Relaxed crystal structures

TiO2 (I-42d), relaxed in r2SCAN:
{"group": "I-42d", "cell": {"a": 5.928, "c": 8.293}, "sites": [["Ti", "8d", 0.0431, 0.25, 0.125], ["O", "16e", 0.0094, 0.2193, 0.8904]]}

NaTi2O4 (Imma), relaxed in r2SCAN:
{"group": "Imma", "cell": {"a": 6.131, "b": 6.022, "c": 8.54}, "sites": [["Na", "4a", 0, 0, 0], ["Ti", "4b", 0, 0, 0.5], ["Ti", "4c", 0.25, 0.25, 0.25], ["O", "8h", 0, 0.4644, 0.2654], ["O", "8i", 0.2198, 0.25, 0.4832]]}

NaTi2O4 (I-4m2), relaxed in r2SCAN:
{"group": "I-4m2", "cell": {"a": 4.119, "c": 9.027}, "sites": [["Na", "2b", 0, 0, 0.5], ["Ti", "2a", 0, 0, 0], ["Ti", "2c", 0, 0.5, 0.25], ["O", "4e", 0, 0, 0.2183], ["O", "4f", 0, 0.5, 0.4631]]}
